Relaxed structures from a DFT study of an O vacancy in amorphous In-Ga-Zn oxide (In:Ga:Zn = 2:1:1)

They can include metastable forms and reference structures, such as a clean host or a free molecule. Learned potentials proposed many of the starting structures, and made any amorphous part.

A periodic cell (Ga18In36O98Zn18, charge +2), relaxed in r2SCAN:
170
Lattice="12.996 0 0 0 12.996 0 0 0 12.996" pbc="T T T"
In 0.871 6.688 0
Zn 4.14 11.85 0.041
O 5.249 8.421 0.063
O 3.257 2.82 0.187
In 10.688 6.584 0.394
O 10.953 12.391 0.373
In 7.315 8.609 0.506
O 8.352 12.534 0.475
O 10.588 2.116 0.553
O 5.429 0.121 0.75
O 2.469 0.227 0.991
Zn 8.968 3.607 1.15
In 4.776 6.687 1.056
O 9.078 7.705 1.138
O 1.011 10.542 1.11
Ga 2.532 9.132 1.33
Ga 9.726 0.576 1.354
In 12.234 3.35 1.358
Zn 6.086 3.87 1.366
Zn 2.556 4.311 1.432
O 0.673 5.018 1.483
O 8.257 1.876 1.63
O 10.574 4.676 1.734
O 3.695 10.67 1.737
Zn 6.844 12.083 1.736
O 1.201 7.877 1.83
In 3.937 1.388 1.946
O 6.947 10.191 1.92
O 11.565 7.279 2.243
O 6.483 7.415 2.241
O 4.144 5.248 2.417
O 3.768 8.124 2.416
O 7.523 4.436 2.523
In 12.768 9.375 2.5
In 2.068 11.865 2.524
O 10.828 10.085 2.582
O 5.435 2.592 2.787
In 5.24 9.533 2.812
O 2.651 2.988 2.896
In 9.829 8.268 2.944
O 10.113 0.264 3.139
O 12.471 2.131 3.102
Ga 7.281 6.114 3.234
In 0.21 6.335 3.207
In 7.371 2.074 3.48
Ga 10.204 4.878 3.531
O 6.884 12.98 3.457
O 2.881 0.395 3.679
Zn 4.241 3.776 3.765
Zn 3.577 6.635 3.766
O 0.906 10.76 3.783
Zn 10.306 11.425 3.819
O 9.054 6.288 3.885
Ga 10.897 1.705 3.959
In 1.39 1.828 4.068
O 9.667 3.166 4.13
O 11.805 5.193 4.364
O 1.875 6.003 4.449
O 12.966 8.148 4.447
O 6.396 6.389 4.848
O 5.783 10.174 4.826
Ga 6.912 11.801 4.834
O 9.673 8.741 4.92
O 8.695 11.478 5.232
O 3.652 7.884 5.292
O 11.49 11.241 5.45
O 7.21 2.685 5.508
O 4.272 4.537 5.465
O 0.902 3.146 5.567
In 0.61 11.427 5.717
O 10.821 1.341 5.766
Zn 8.948 6.923 5.819
In 1.622 7.793 5.841
In 5.614 8.125 5.842
In 11.563 9.003 5.798
O 0.927 0.506 5.935
In 2.252 4.585 6.048
Ga 11.884 5.448 6.191
O 5.925 12.62 6.173
In 9.301 3.093 6.333
In 6.245 4.844 6.258
Zn 10.214 12.552 6.295
Zn 8.858 9.913 6.356
Zn 12.582 2.098 6.519
O 2.793 11.574 6.465
O 10.832 6.925 6.574
O 7.627 8.394 6.582
O 0.552 6.035 6.728
O 0.521 9.481 6.678
Ga 2.578 0.365 6.833
In 5.837 1.668 6.762
O 8.367 5.058 6.757
O 3.743 1.785 6.912
O 11.236 3.914 6.939
In 4.746 11.109 6.959
O 4.984 9.146 7.648
O 10.446 9.543 7.603
O 5.936 6.613 7.812
O 5.7 3.658 7.899
O 9.432 12.217 7.989
O 2.431 4.472 8.123
O 2.097 7.753 8.116
O 9.528 2.439 8.312
Zn 10.525 7.733 8.317
Ga 7.167 7.928 8.309
O 6.996 1.296 8.446
O 12.442 1.878 8.407
O 12.782 11.644 8.398
O 2.447 0.377 8.727
Zn 8.482 5.275 8.699
Ga 3.627 8.563 8.749
In 0.874 9.796 8.69
Ga 11.198 3.237 8.801
In 1.015 5.986 8.772
In 3.211 2.696 8.886
O 8.775 7.205 9.017
In 10.823 11.109 9.05
O 5.176 11.752 8.963
Zn 5.348 5.292 9.06
In 0.471 0.423 9.351
In 8.851 0.698 9.354
O 12.472 4.643 9.403
O 2.787 10.102 9.354
Zn 6.828 2.941 9.511
O 12.082 7.366 9.508
O 7.438 9.258 9.508
Zn 5.694 0.464 9.639
O 9.96 4.666 9.796
Zn 3.427 11.869 9.829
O 7.06 4.813 10.088
O 4.824 2.104 10.16
O 4.064 4.79 10.371
Ga 11.267 5.858 10.445
O 4.061 7.708 10.377
O 1.744 2.416 10.456
In 6.596 10.789 10.511
O 10.311 9.717 10.618
O 0.07 9.859 10.606
O 10.29 12.628 10.614
Ga 8.717 8.351 10.743
O 11.216 2.634 10.789
O 7.184 12.742 10.778
O 8.304 2.14 10.91
O 1.393 5.934 10.869
Ga 11.771 8.558 11.043
In 0.27 3.761 11.146
Ga 3.197 6.196 11.122
Ga 9.56 3.438 11.203
O 10.223 7.217 11.348
O 0.281 12.911 11.379
O 4.861 10.67 11.554
O 2.777 12.264 11.59
O 7.489 7.313 11.72
Ga 4.165 9.013 11.748
In 4.673 3.45 11.826
Ga 7.327 5.514 11.82
In 11.551 0.915 12.03
O 8.09 9.917 11.972
In 1.167 10.902 12.043
O 11.993 5.267 12.122
In 1.967 1.23 12.244
In 9.622 11.305 12.194
O 2.469 9.087 12.443
In 7.147 0.985 12.546
O 8.872 4.63 12.463
O 12.342 8.04 12.696
O 0.251 2.421 12.79
O 6.313 2.776 12.785
O 5.783 5.242 12.848
O 2.975 6.15 12.953

A periodic cell (Ga18In36O98Zn18, charge +2), relaxed in HSE06:
170
Lattice="12.996 0 0 0 12.996 0 0 0 12.996" pbc="T T T"
In 0.883 6.688 0.016
O 5.269 8.387 0.043
Zn 4.129 11.856 0.031
O 3.255 2.825 0.186
In 10.71 6.606 0.398
O 10.92 12.395 0.357
In 7.329 8.594 0.506
O 8.338 12.563 0.467
O 10.592 2.112 0.569
O 5.416 0.129 0.739
O 2.465 0.241 0.977
In 4.789 6.675 1.056
O 9.108 7.731 1.146
O 1.007 10.552 1.108
Zn 8.987 3.611 1.167
Zn 6.138 3.83 1.336
Ga 2.538 9.14 1.329
Ga 9.716 0.586 1.358
In 12.232 3.357 1.361
Zn 2.551 4.316 1.442
O 0.67 5.033 1.49
O 8.261 1.887 1.667
O 10.589 4.683 1.74
O 3.69 10.677 1.736
Zn 6.831 12.088 1.724
O 1.208 7.895 1.842
In 3.918 1.406 1.931
O 6.929 10.19 1.874
O 11.583 7.274 2.249
O 6.493 7.404 2.227
O 4.101 5.285 2.425
O 3.788 8.143 2.398
O 7.521 4.445 2.522
In 12.796 9.385 2.521
In 2.075 11.874 2.501
O 10.865 10.071 2.604
O 5.43 2.589 2.763
In 5.247 9.544 2.788
O 2.655 2.989 2.896
In 9.863 8.264 2.947
O 10.139 0.27 3.132
O 12.478 2.152 3.106
Ga 7.285 6.115 3.236
In 0.216 6.346 3.221
In 7.333 2.033 3.483
Ga 10.222 4.89 3.537
O 6.869 12.953 3.46
O 2.854 0.407 3.647
Zn 4.252 3.803 3.738
Zn 3.539 6.681 3.752
O 0.934 10.768 3.767
Zn 10.333 11.431 3.814
O 9.059 6.291 3.879
Ga 10.901 1.717 3.958
In 1.391 1.838 4.057
O 9.704 3.19 4.151
O 11.816 5.218 4.375
O 1.867 6.007 4.47
O 12.982 8.157 4.469
O 6.393 6.4 4.849
O 5.801 10.147 4.783
Ga 6.909 11.778 4.839
O 9.698 8.73 4.915
O 8.696 11.471 5.223
O 3.641 7.884 5.308
O 11.516 11.236 5.447
O 7.234 2.631 5.496
O 4.284 4.491 5.474
O 0.949 3.115 5.588
In 0.638 11.413 5.688
O 10.834 1.34 5.757
Zn 8.959 6.921 5.814
In 5.607 8.144 5.829
In 11.572 9.013 5.804
O 0.928 0.484 5.931
In 1.62 7.782 5.871
In 2.27 4.578 6.049
Ga 11.89 5.456 6.201
O 5.929 12.593 6.183
In 9.307 3.103 6.325
In 6.238 4.874 6.265
Zn 8.862 9.898 6.331
Zn 10.226 12.549 6.286
Zn 12.589 2.087 6.52
O 2.805 11.589 6.463
O 10.841 6.931 6.581
O 7.616 8.396 6.578
O 8.363 5.054 6.748
O 0.561 6.018 6.745
O 0.529 9.493 6.69
Ga 2.562 0.367 6.846
In 5.856 1.662 6.762
O 11.239 3.921 6.94
O 3.774 1.74 6.966
In 4.734 11.127 6.998
O 4.966 9.157 7.629
O 10.446 9.548 7.593
O 5.935 6.619 7.819
O 5.752 3.661 7.879
O 9.442 12.233 7.985
O 2.441 4.443 8.119
O 2.093 7.731 8.117
O 9.536 2.444 8.297
Zn 10.528 7.744 8.32
Ga 7.165 7.933 8.304
O 6.998 1.284 8.443
O 12.452 1.887 8.415
O 12.736 11.624 8.454
O 2.386 0.387 8.735
Zn 8.487 5.288 8.696
Ga 3.61 8.569 8.735
In 0.847 9.8 8.7
Ga 11.202 3.243 8.794
In 1.036 5.952 8.777
In 3.175 2.662 8.898
O 8.772 7.22 9.016
O 5.145 11.761 8.986
Zn 5.362 5.272 9.059
In 10.782 11.099 9.054
In 8.857 0.709 9.334
O 2.765 10.114 9.296
In 0.418 0.4 9.356
O 12.476 4.639 9.414
Zn 6.829 2.936 9.507
O 12.069 7.362 9.519
O 7.406 9.245 9.528
Zn 5.699 0.469 9.636
O 9.969 4.669 9.791
Zn 3.386 11.867 9.828
O 4.809 2.115 10.144
O 7.074 4.811 10.089
O 4.085 4.816 10.392
O 4.035 7.732 10.37
O 1.756 2.446 10.494
Ga 11.269 5.858 10.456
In 6.581 10.782 10.522
O 10.317 9.713 10.617
O 0.094 9.833 10.628
O 10.262 12.627 10.611
Ga 8.713 8.344 10.748
O 11.202 2.627 10.792
O 7.17 12.725 10.777
O 8.3 2.128 10.885
O 1.398 5.929 10.865
Ga 11.772 8.551 11.045
Ga 3.194 6.212 11.119
Ga 9.544 3.435 11.181
In 0.252 3.759 11.154
O 10.225 7.219 11.359
O 0.258 12.932 11.384
O 4.856 10.661 11.559
O 2.745 12.258 11.591
O 7.512 7.297 11.74
In 4.652 3.444 11.818
Ga 7.324 5.501 11.825
Ga 4.17 9.005 11.76
In 11.528 0.919 12.036
O 8.096 9.915 11.969
O 11.988 5.263 12.124
In 1.16 10.899 12.052
In 1.939 1.235 12.247
In 9.592 11.324 12.184
In 7.125 0.97 12.52
O 8.853 4.593 12.456
O 2.48 9.109 12.453
O 6.301 2.753 12.741
O 12.354 8.011 12.689
O 0.239 2.435 12.797
O 5.786 5.221 12.859
O 2.975 6.188 12.945

A periodic cell (Ga18In36O98Zn18, charge +2), relaxed in r2SCAN:
170
Lattice="12.996 0 0 0 12.996 0 0 0 12.996" pbc="T T T"
O 5.246 8.416 0.03
O 3.239 2.795 0.123
Zn 4.256 11.706 0.088
In 10.677 6.591 0.336
O 10.974 12.392 0.304
O 10.509 2.124 0.375
In 7.331 8.586 0.422
O 8.36 12.533 0.435
O 5.401 0.099 0.757
In 4.769 6.669 1.002
Zn 8.87 3.645 1.112
O 9.081 7.71 1.091
O 1.019 10.547 1.146
In 12.129 3.405 1.182
O 2.197 0.457 1.272
Ga 9.741 0.589 1.27
Zn 6.012 3.896 1.341
Ga 2.514 9.123 1.331
Zn 2.546 4.315 1.37
O 0.655 5.005 1.419
O 8.242 1.874 1.587
O 10.504 4.689 1.671
Zn 6.885 12.091 1.739
In 3.974 1.432 1.814
O 1.172 7.882 1.804
O 6.933 10.197 1.756
O 3.683 10.674 1.758
O 11.552 7.257 2.192
O 6.48 7.423 2.178
O 4.179 5.199 2.349
O 3.759 8.085 2.371
O 7.478 4.457 2.461
In 12.774 9.405 2.535
O 10.822 10.085 2.562
In 2.088 11.872 2.596
In 5.29 9.457 2.702
O 5.43 2.566 2.782
O 2.67 2.983 2.824
O 12.339 2.179 2.932
In 9.832 8.258 2.903
O 10.079 0.257 3.067
Ga 7.265 6.126 3.192
In 0.2 6.326 3.157
In 7.363 2.017 3.447
Ga 10.189 4.879 3.483
O 6.836 12.939 3.47
Zn 4.236 3.742 3.745
In 1.229 1.915 3.81
O 9.036 6.287 3.84
Zn 3.616 6.58 3.762
O 0.884 10.798 3.825
Zn 10.257 11.422 3.792
O 2.92 0.447 3.878
Ga 10.836 1.71 3.894
O 9.632 3.177 4.078
O 11.787 5.194 4.314
O 1.869 5.988 4.383
O 12.95 8.139 4.406
O 5.856 10.071 4.646
O 6.362 6.421 4.789
Ga 6.811 11.732 4.845
O 9.661 8.732 4.88
O 8.626 11.476 5.219
O 3.643 7.854 5.27
O 0.834 3.174 5.403
O 4.243 4.612 5.387
O 11.421 11.221 5.436
O 7.23 2.61 5.463
O 0.866 0.539 5.641
O 10.795 1.331 5.696
Ga 2.789 0.386 5.775
Zn 8.944 6.916 5.778
In 1.619 7.774 5.787
In 5.608 8.209 5.772
In 11.547 8.976 5.769
In 0.51 11.454 5.795
In 2.227 4.534 5.983
Ga 11.889 5.417 6.145
In 6.219 4.885 6.207
O 5.753 12.519 6.161
Zn 10.133 12.566 6.239
In 9.289 3.076 6.289
Zn 8.843 9.903 6.323
O 2.721 11.614 6.277
Zn 12.627 2.042 6.428
O 10.837 6.899 6.527
O 7.623 8.37 6.545
In 5.834 1.614 6.699
O 3.722 1.699 6.672
O 8.351 5.047 6.702
O 0.568 6.003 6.682
O 0.507 9.434 6.651
O 11.235 3.886 6.891
In 4.491 11.196 7.221
O 4.984 9.18 7.595
O 10.436 9.517 7.569
O 5.703 3.625 7.785
O 5.89 6.606 7.779
O 9.419 12.197 7.955
O 2.4 4.304 8.056
O 2.104 7.719 8.111
O 12.514 1.826 8.324
O 9.55 2.393 8.257
Zn 10.527 7.703 8.272
Ga 7.149 7.898 8.263
O 12.824 11.617 8.283
O 6.992 1.26 8.389
In 0.913 9.756 8.65
Ga 11.232 3.171 8.733
Zn 8.487 5.248 8.65
In 1.055 5.903 8.716
Ga 3.654 8.533 8.689
In 3.124 2.441 8.752
O 2.634 0.312 8.87
Zn 5.301 5.226 8.974
O 8.769 7.181 8.961
In 10.846 11.104 8.977
O 2.874 10.189 9.121
O 5.205 11.759 9.083
In 0.617 0.374 9.236
In 8.845 0.682 9.319
O 12.473 4.611 9.345
Zn 6.817 2.934 9.414
O 12.08 7.331 9.459
O 7.424 9.228 9.465
Zn 5.713 0.49 9.66
O 9.954 4.636 9.753
O 4.842 2.147 10.05
O 7.036 4.795 10.007
Zn 3.44 11.873 10.025
O 4.051 4.829 10.327
O 4.018 7.733 10.35
Ga 11.261 5.821 10.392
O 1.76 2.377 10.462
In 6.623 10.776 10.485
O 10.347 9.71 10.557
O 0.128 9.825 10.563
O 10.298 12.604 10.553
O 11.221 2.596 10.685
Ga 8.724 8.326 10.671
O 1.375 5.91 10.828
O 7.205 12.734 10.778
O 8.281 2.138 10.868
Ga 11.786 8.534 10.967
In 0.294 3.733 11.073
Ga 3.176 6.203 11.086
Ga 9.577 3.404 11.171
O 10.222 7.199 11.292
O 0.31 12.857 11.293
O 4.855 10.646 11.513
In 4.633 3.436 11.727
Ga 7.304 5.495 11.737
O 7.486 7.297 11.654
Ga 4.146 8.996 11.731
O 2.788 12.228 11.837
In 11.568 0.885 11.918
O 8.12 9.899 11.9
O 11.959 5.203 12.085
In 1.104 10.889 12.082
In 9.632 11.297 12.141
In 1.92 1.187 12.285
O 8.831 4.604 12.396
O 2.458 9.098 12.439
In 7.172 1.01 12.521
O 12.341 8.022 12.629
O 0.199 2.39 12.719
O 6.181 2.712 12.808
O 5.763 5.227 12.771
O 2.955 6.148 12.918
In 0.861 6.687 12.97

A periodic cell (Ga18In36O98Zn18, charge +2), relaxed in HSE06:
170
Lattice="12.996 0 0 0 12.996 0 0 0 12.996" pbc="T T T"
O 5.261 8.379 0.006
O 3.239 2.808 0.127
Zn 4.223 11.728 0.07
In 10.696 6.608 0.343
O 10.932 12.389 0.286
O 10.527 2.111 0.429
In 7.338 8.573 0.424
O 8.341 12.556 0.417
O 5.391 0.111 0.729
In 4.782 6.655 1.001
Zn 8.926 3.63 1.121
O 9.104 7.733 1.098
O 1.025 10.568 1.147
O 2.253 0.446 1.246
In 12.148 3.396 1.212
Ga 9.726 0.586 1.278
Zn 6.116 3.842 1.271
Ga 2.518 9.147 1.329
Zn 2.538 4.325 1.39
O 0.654 5.022 1.431
O 8.232 1.879 1.602
O 10.536 4.69 1.677
O 6.919 10.192 1.729
Zn 6.859 12.088 1.703
In 3.989 1.476 1.757
O 1.177 7.907 1.82
O 3.688 10.692 1.761
O 11.562 7.241 2.201
O 6.482 7.418 2.17
O 3.773 8.12 2.346
O 7.496 4.473 2.44
O 4.102 5.264 2.37
In 12.809 9.426 2.559
O 10.863 10.071 2.58
In 2.114 11.892 2.591
O 5.444 2.585 2.734
In 5.296 9.469 2.688
O 2.685 2.968 2.817
In 9.866 8.256 2.902
O 12.373 2.182 2.959
O 10.1 0.264 3.065
Ga 7.272 6.127 3.185
In 0.2 6.343 3.174
In 7.335 1.971 3.44
O 6.822 12.911 3.448
Ga 10.21 4.892 3.486
Zn 4.259 3.785 3.699
Zn 3.547 6.654 3.725
In 1.256 1.924 3.831
O 9.043 6.288 3.831
O 0.919 10.813 3.813
Zn 10.288 11.426 3.783
O 2.862 0.448 3.917
Ga 10.851 1.717 3.896
O 9.677 3.195 4.091
O 11.801 5.213 4.327
O 1.852 5.995 4.411
O 12.965 8.155 4.427
O 5.86 10.059 4.63
O 6.364 6.426 4.785
Ga 6.827 11.719 4.829
O 9.681 8.716 4.872
O 8.639 11.466 5.196
O 3.626 7.858 5.279
O 7.273 2.533 5.444
O 0.893 3.137 5.441
O 4.265 4.53 5.407
O 11.447 11.209 5.431
O 0.858 0.504 5.714
O 10.807 1.328 5.692
Ga 2.768 0.379 5.817
Zn 8.952 6.91 5.768
In 1.612 7.763 5.827
In 5.593 8.208 5.764
In 11.549 8.979 5.776
In 0.537 11.427 5.771
In 2.254 4.531 5.984
In 6.214 4.922 6.215
Ga 11.895 5.423 6.158
O 5.8 12.509 6.159
Zn 10.151 12.556 6.23
In 9.299 3.078 6.28
Zn 8.842 9.886 6.291
O 2.747 11.603 6.295
Zn 12.633 2.025 6.446
O 10.844 6.903 6.535
O 7.604 8.375 6.537
O 3.753 1.637 6.732
In 5.852 1.621 6.694
O 8.35 5.039 6.688
O 0.575 5.985 6.703
O 0.505 9.439 6.672
O 11.241 3.89 6.895
In 4.536 11.197 7.185
O 4.949 9.184 7.579
O 10.421 9.518 7.555
O 5.765 3.633 7.765
O 5.896 6.609 7.778
O 9.424 12.21 7.945
O 2.415 4.283 8.051
O 2.097 7.7 8.11
O 9.556 2.403 8.248
Zn 10.524 7.711 8.276
Ga 7.147 7.906 8.256
O 12.76 11.577 8.336
O 6.994 1.249 8.381
O 12.523 1.845 8.352
Zn 8.491 5.261 8.641
Ga 11.233 3.185 8.736
In 1.084 5.863 8.722
Ga 3.623 8.554 8.689
In 0.871 9.742 8.675
In 3.071 2.41 8.766
O 2.526 0.333 8.896
Zn 5.324 5.211 8.973
O 8.761 7.196 8.962
In 10.791 11.084 8.981
O 5.153 11.754 9.078
In 0.524 0.323 9.239
O 2.813 10.173 9.15
In 8.849 0.691 9.292
Zn 6.811 2.924 9.412
O 12.481 4.611 9.363
O 12.061 7.343 9.474
O 7.388 9.217 9.482
Zn 5.711 0.48 9.63
O 9.966 4.65 9.741
O 4.82 2.143 10.013
O 7.056 4.789 10.008
Zn 3.38 11.879 9.983
O 4.083 4.867 10.346
O 4.002 7.758 10.344
Ga 11.271 5.829 10.404
O 1.818 2.465 10.537
In 6.594 10.768 10.487
O 10.27 12.606 10.546
O 10.335 9.703 10.556
O 0.123 9.818 10.598
O 11.2 2.599 10.702
Ga 8.713 8.32 10.679
O 8.281 2.121 10.842
O 1.384 5.922 10.818
O 7.187 12.715 10.757
Ga 11.774 8.533 10.982
Ga 9.551 3.413 11.13
In 0.28 3.74 11.095
Ga 3.175 6.227 11.082
O 10.219 7.2 11.307
O 0.279 12.886 11.306
O 4.854 10.643 11.528
In 4.586 3.415 11.694
Ga 7.298 5.482 11.742
O 7.503 7.279 11.674
Ga 4.149 8.996 11.74
O 2.754 12.234 11.81
In 11.537 0.894 11.934
O 8.112 9.898 11.897
O 11.965 5.213 12.084
In 1.103 10.892 12.088
In 9.598 11.312 12.122
In 1.896 1.194 12.28
O 8.812 4.564 12.388
In 7.158 0.993 12.478
O 2.468 9.125 12.45
O 12.346 7.997 12.631
O 0.187 2.397 12.732
O 6.157 2.681 12.726
O 5.769 5.205 12.788
O 2.954 6.19 12.909
In 0.874 6.695 12.988

A periodic cell (Ga18In36O98Zn18, charge +2), relaxed in r2SCAN:
170
Lattice="12.996 0 0 0 12.996 0 0 0 12.996" pbc="T T T"
Zn 4.235 11.776 0.049
O 10.456 2.208 0.148
O 2.953 6.207 0.211
O 5.328 8.515 0.169
O 11.124 12.456 0.202
O 3.42 0.923 0.402
In 10.433 6.398 0.382
O 8.552 12.602 0.353
In 7.381 8.601 0.489
O 5.845 12.804 0.563
In 12.055 3.493 0.938
Zn 8.732 3.707 1.149
Ga 9.886 0.663 1.158
In 4.824 6.767 1.169
O 8.97 7.559 1.209
O 1.278 10.282 1.25
Zn 5.864 3.898 1.282
Ga 2.445 8.789 1.328
Zn 2.517 4.513 1.385
O 0.528 4.995 1.413
O 8.265 1.893 1.559
O 10.387 4.632 1.731
Zn 7.254 11.961 1.669
O 0.961 0.256 1.797
O 1.064 7.684 1.808
O 7.208 10.116 1.97
O 11.5 7.24 2.102
O 4.05 11.371 2.068
In 4.699 0.542 2.249
O 6.468 7.471 2.365
O 7.351 4.394 2.546
O 4.382 5.232 2.499
O 3.768 8.31 2.454
O 10.834 10.056 2.529
In 12.788 9.347 2.588
O 5.406 2.438 2.742
In 5.349 9.616 2.697
In 2.075 11.746 2.691
O 12.216 2.469 2.843
O 2.445 3.42 2.938
In 9.809 8.245 2.925
O 10.116 0.291 2.965
In 1.216 1.862 3.088
In 0.141 6.258 3.153
Ga 7.165 6.084 3.325
In 7.406 2.15 3.428
O 6.624 12.951 3.359
Ga 10.154 4.837 3.542
O 3.008 0.623 3.738
Zn 4.223 3.587 3.677
Zn 10.259 11.447 3.711
Ga 10.86 1.736 3.829
O 8.982 6.229 3.906
O 0.807 10.764 3.912
Zn 3.765 6.319 4.022
O 9.606 3.141 4.186
O 11.761 5.162 4.356
O 1.817 5.915 4.416
O 12.924 8.085 4.456
O 5.798 10.167 4.66
O 9.625 8.757 4.893
Ga 6.721 11.805 4.856
O 6.374 6.485 4.981
O 8.567 11.598 5.148
O 3.652 7.744 5.276
O 1.287 2.241 5.365
O 4.178 4.513 5.353
O 11.351 11.169 5.376
O 11.135 1.147 5.531
O 7.306 2.477 5.474
Ga 2.724 0.948 5.584
In 2.078 4.354 5.794
Zn 8.778 7.006 5.767
In 11.541 8.939 5.797
In 0.386 11.428 5.839
In 1.644 7.695 5.899
In 5.474 8.449 5.902
O 2.334 12.207 6.046
Ga 11.786 5.487 6.18
O 5.629 12.599 6.153
Zn 10.169 12.602 6.225
Zn 8.869 10.041 6.303
Zn 12.546 2.16 6.388
In 9.173 3.18 6.371
In 5.996 5.087 6.476
O 10.675 6.893 6.539
O 7.55 8.577 6.576
In 5.875 1.658 6.731
O 0.457 5.98 6.706
O 0.613 9.45 6.738
O 11.299 3.841 6.846
O 3.764 1.603 6.948
O 8.211 5.055 6.853
In 4.08 11.638 7.286
O 4.383 9.528 7.445
O 10.48 9.521 7.569
O 5.557 3.594 7.842
O 2.211 4.285 7.834
O 5.857 6.842 7.857
O 9.438 12.178 7.905
O 2.307 7.433 8.011
O 12.757 11.895 7.963
O 9.69 2.325 8.182
O 12.687 1.896 8.25
Zn 10.569 7.706 8.297
Ga 7.262 8.004 8.288
O 7.036 1.396 8.422
In 1.088 10.306 8.606
In 3.606 3.083 8.734
O 2.425 12.091 8.748
Ga 11.334 3.135 8.766
Zn 8.502 5.302 8.774
In 1.101 5.89 8.755
Ga 3.601 8.472 8.77
O 8.814 7.241 9.018
In 10.947 11.134 8.95
In 0.949 0.54 9.134
O 5.13 11.709 9.137
In 8.85 0.703 9.278
O 12.602 4.496 9.512
O 12.098 7.203 9.464
O 7.448 9.296 9.524
Zn 5.791 0.408 9.551
Zn 6.653 3.053 9.617
Zn 5.355 6.011 9.563
O 9.994 4.66 9.816
O 2.602 9.63 9.868
O 4.938 2.022 10.11
O 2.124 2.158 10.062
O 7.004 4.954 10.063
O 4.076 4.747 10.154
O 4.565 7.745 10.2
O 12.779 10.102 10.225
Zn 3.476 11.436 10.286
Ga 11.372 5.732 10.482
O 10.248 9.69 10.521
O 10.288 12.581 10.473
O 11.149 2.545 10.581
In 6.645 10.813 10.57
Ga 8.761 8.39 10.723
O 7.302 12.754 10.719
Ga 11.758 8.557 10.819
O 8.231 2.231 10.867
In 0.825 3.521 11.014
O 1.468 5.686 10.956
O 0.328 12.982 11.052
Ga 9.612 3.381 11.241
O 10.361 7.256 11.401
Ga 3.207 5.309 11.615
O 4.857 10.579 11.563
In 11.575 0.874 11.7
O 7.564 7.338 11.701
Ga 4.312 8.804 11.684
Ga 7.277 5.541 11.83
In 1.156 10.096 11.921
In 4.119 2.29 11.989
O 8.136 9.955 12.003
O 2.493 11.723 12.034
In 9.727 11.302 12.1
O 11.932 5.26 12.25
O 12.857 8.393 12.284
O 8.853 4.67 12.438
In 7.244 1.072 12.491
O 2.7 3.703 12.478
O 2.667 8.743 12.495
O 0.23 2.302 12.614
In 1.462 0.481 12.776
O 5.975 2.671 12.777
O 5.803 5.373 12.907
In 0.74 6.584 12.905
